Relaxed structures: P63/mmc Ru(0001) on Immm Rb2PtS2(011)

14 cells of Ru(0001) on 4 of Rb2PtS2(011), with [5-4-10] along [100]; the film is strained by +2.0% and −1.4% in the plane and +0.1% along its normal. The learned potential PET-MAD placed the film on the substrate, for up to three pairs of terminations. DFT then relaxed up to 6 Å on each side of the interface, with the rest of the substrate held and the rest of the film rigid, and the same atoms of each slab alone.

The interface (Pt16Rb32Ru84S32), relaxed in r2SCAN+rVV10:
164
Lattice="-7.283 0 0 0 -12.191 0 0 0 48" pbc="T T F"
Rb -3.644 -10.524 7.125
Rb -0.003 -10.524 7.125
Rb -5.465 -4.429 7.125
Rb -1.823 -4.429 7.125
S -5.467 -7.806 7.63
S -1.826 -7.806 7.63
S -3.646 -1.711 7.63
S -0.005 -1.711 7.63
Pt -3.648 -6.911 8.862
Pt -0.006 -6.911 8.862
Pt -5.468 -0.816 8.862
Pt -1.827 -0.816 8.862
S -3.647 -12.067 10.07
S -0.006 -12.067 10.07
S -5.468 -5.971 10.07
S -1.827 -5.971 10.07
Rb -5.466 -9.305 10.688
Rb -1.824 -9.305 10.688
Rb -3.645 -3.21 10.688
Rb -0.004 -3.21 10.688
Rb -3.642 -6.228 12.89
Rb 0 -6.228 12.89
Rb -5.462 -0.133 12.89
Rb -1.821 -0.133 12.89
S -3.642 -9.562 13.462
S 0 -9.562 13.462
S -5.462 -3.466 13.462
S -1.821 -3.466 13.462
Pt -5.462 -8.652 14.688
Pt -1.821 -8.652 14.688
Pt -3.642 -2.557 14.688
Pt 0 -2.557 14.688
S -3.642 -7.743 15.915
S 0 -7.743 15.915
S -5.462 -1.647 15.915
S -1.821 -1.647 15.915
Rb -3.642 -11.077 16.486
Rb 0 -11.077 16.486
Rb -5.462 -4.981 16.486
Rb -1.821 -4.981 16.486
Rb -5.462 -7.997 18.724
Rb -1.821 -7.997 18.724
Rb -3.642 -1.902 18.724
Rb 0 -1.902 18.724
S -5.462 -11.331 19.295
S -1.821 -11.331 19.295
S -3.642 -5.236 19.295
S 0 -5.236 19.295
Pt -3.642 -10.422 20.521
Pt 0 -10.422 20.521
Pt -5.462 -4.326 20.521
Pt -1.821 -4.326 20.521
S -5.462 -9.512 21.748
S -1.821 -9.512 21.748
S -3.642 -3.417 21.748
S 0 -3.417 21.748
Rb -3.642 -6.751 22.32
Rb 0 -6.751 22.32
Rb -5.462 -0.655 22.32
Rb -1.821 -0.655 22.32
Rb -3.655 -9.867 24.439
Rb -5.454 -3.759 24.431
Rb -0.031 -9.757 24.501
Rb -1.789 -3.644 24.457
S -3.6 -0.922 25.138
S -7.149 -0.773 25.078
S -5.545 -6.949 25.238
S -2.028 -6.786 25.218
Pt -1.735 -0.322 26.525
Pt -5.363 -0.358 26.641
Pt -0.142 -6.356 26.653
Pt -3.799 -6.404 26.795
Rb -5.276 -9.336 27.473
Rb -1.771 -9.163 27.491
Rb -3.82 -3.234 27.462
Rb -0.069 -3.048 27.483
S -7.244 -11.834 27.933
S -1.904 -5.801 28.221
S -3.409 -0.121 28.241
S -5.753 -6.234 28.351
Ru -0.354 -12.036 30.282
Ru -3.016 -11.136 30.3
Ru -6.125 -7.665 30.319
Ru -1.482 -6.837 30.311
Ru -4.028 -5.937 30.344
Ru -6.555 -5.042 30.336
Ru -1.956 -4.212 30.312
Ru -2.518 -1.567 30.292
Ru -5.076 -0.726 30.349
Ru -5.594 -10.272 30.434
Ru -0.897 -9.401 30.424
Ru -3.508 -8.562 30.421
Ru -4.597 -3.303 30.428
Ru -7.138 -2.453 30.425
Ru -6.125 -11.765 32.411
Ru -1.441 -10.901 32.397
Ru -4.045 -10.002 32.42
Ru -6.652 -9.142 32.431
Ru -1.964 -8.277 32.431
Ru -4.563 -7.392 32.423
Ru -7.172 -6.526 32.401
Ru -2.477 -5.661 32.391
Ru -5.068 -4.795 32.407
Ru -0.412 -3.925 32.395
Ru -2.987 -3.044 32.382
Ru -5.603 -2.17 32.441
Ru -0.944 -1.292 32.391
Ru -3.526 -0.431 32.398
Ru -0.394 -12.042 34.539
Ru -2.999 -11.174 34.529
Ru -0.924 -9.435 34.544
Ru -3.523 -8.556 34.545
Ru -6.125 -7.678 34.528
Ru -1.436 -6.812 34.532
Ru -4.032 -5.943 34.539
Ru -6.637 -5.072 34.534
Ru -1.964 -4.205 34.537
Ru -4.551 -3.337 34.54
Ru -7.177 -2.463 34.527
Ru -2.478 -1.591 34.524
Ru -5.075 -0.712 34.54
Ru -5.602 -10.306 34.55
Ru -6.13 -11.76 36.669
Ru -1.448 -10.889 36.669
Ru -4.049 -10.018 36.669
Ru -6.65 -9.148 36.669
Ru -1.968 -8.277 36.669
Ru -4.57 -7.406 36.669
Ru -7.171 -6.535 36.669
Ru -2.489 -5.665 36.669
Ru -5.09 -4.794 36.669
Ru -0.408 -3.923 36.669
Ru -3.009 -3.052 36.669
Ru -5.61 -2.181 36.669
Ru -0.928 -1.311 36.669
Ru -3.529 -0.44 36.669
Ru -0.396 -12.043 38.819
Ru -2.997 -11.172 38.819
Ru -5.598 -10.301 38.819
Ru -0.916 -9.431 38.819
Ru -3.517 -8.56 38.819
Ru -6.118 -7.689 38.819
Ru -1.436 -6.818 38.819
Ru -4.037 -5.947 38.819
Ru -6.639 -5.077 38.819
Ru -1.957 -4.206 38.819
Ru -4.558 -3.335 38.819
Ru -7.159 -2.464 38.819
Ru -2.477 -1.593 38.819
Ru -5.078 -0.723 38.819
Ru -6.139 -11.765 40.87
Ru -1.457 -10.895 40.87
Ru -4.058 -10.024 40.87
Ru -6.659 -9.153 40.87
Ru -1.977 -8.282 40.87
Ru -4.578 -7.411 40.87
Ru -7.179 -6.541 40.87
Ru -2.497 -5.67 40.87
Ru -5.098 -4.799 40.87
Ru -0.416 -3.928 40.87
Ru -3.017 -3.058 40.87
Ru -5.619 -2.187 40.87
Ru -0.937 -1.316 40.87
Ru -3.538 -0.445 40.87

The strained slab of P63/mmc Ru(0001) alone (Ru84), relaxed in r2SCAN+rVV10:
84
Lattice="-7.283 0 0 0 -12.191 0 0 0 24" pbc="T T F"
Ru -0.401 -12.04 6.76
Ru -3.002 -11.169 6.76
Ru -5.603 -10.299 6.76
Ru -0.921 -9.428 6.76
Ru -3.522 -8.557 6.76
Ru -6.123 -7.686 6.76
Ru -1.441 -6.816 6.76
Ru -4.042 -5.945 6.76
Ru -6.643 -5.074 6.76
Ru -1.961 -4.203 6.76
Ru -4.562 -3.333 6.76
Ru -7.163 -2.462 6.76
Ru -2.481 -1.591 6.76
Ru -5.083 -0.72 6.76
Ru -6.132 -11.757 8.794
Ru -1.45 -10.887 8.794
Ru -4.051 -10.016 8.794
Ru -6.652 -9.145 8.794
Ru -1.97 -8.274 8.794
Ru -4.571 -7.404 8.794
Ru -7.172 -6.533 8.794
Ru -2.49 -5.662 8.794
Ru -5.091 -4.791 8.794
Ru -0.409 -3.92 8.794
Ru -3.01 -3.05 8.794
Ru -5.611 -2.179 8.794
Ru -0.929 -1.308 8.794
Ru -3.531 -0.437 8.794
Ru -0.405 -12.039 10.923
Ru -3.006 -11.168 10.923
Ru -5.607 -10.297 10.923
Ru -0.925 -9.426 10.923
Ru -3.526 -8.556 10.923
Ru -6.127 -7.685 10.923
Ru -1.445 -6.814 10.923
Ru -4.046 -5.943 10.923
Ru -6.647 -5.072 10.923
Ru -1.965 -4.202 10.923
Ru -4.566 -3.331 10.923
Ru -7.168 -2.46 10.923
Ru -2.485 -1.589 10.923
Ru -5.087 -0.719 10.923
Ru -6.134 -11.757 13.057
Ru -1.452 -10.887 13.057
Ru -4.053 -10.016 13.057
Ru -6.654 -9.145 13.057
Ru -1.972 -8.274 13.057
Ru -4.573 -7.403 13.057
Ru -7.174 -6.533 13.057
Ru -2.492 -5.662 13.057
Ru -5.093 -4.791 13.057
Ru -0.412 -3.92 13.057
Ru -3.013 -3.049 13.057
Ru -5.614 -2.179 13.057
Ru -0.932 -1.308 13.057
Ru -3.533 -0.437 13.057
Ru -0.4 -12.04 15.206
Ru -3.001 -11.169 15.206
Ru -5.602 -10.299 15.206
Ru -0.92 -9.428 15.206
Ru -3.521 -8.557 15.206
Ru -6.122 -7.686 15.206
Ru -1.44 -6.816 15.206
Ru -4.041 -5.945 15.206
Ru -6.642 -5.074 15.206
Ru -1.96 -4.203 15.206
Ru -4.561 -3.332 15.206
Ru -7.162 -2.462 15.206
Ru -2.481 -1.591 15.206
Ru -5.082 -0.72 15.206
Ru -6.142 -11.763 17.258
Ru -1.46 -10.892 17.258
Ru -4.061 -10.021 17.258
Ru -6.663 -9.15 17.258
Ru -1.981 -8.28 17.258
Ru -4.582 -7.409 17.258
Ru -7.183 -6.538 17.258
Ru -2.501 -5.667 17.258
Ru -5.102 -4.796 17.258
Ru -0.42 -3.926 17.258
Ru -3.021 -3.055 17.258
Ru -5.622 -2.184 17.258
Ru -0.94 -1.313 17.258
Ru -3.541 -0.442 17.258
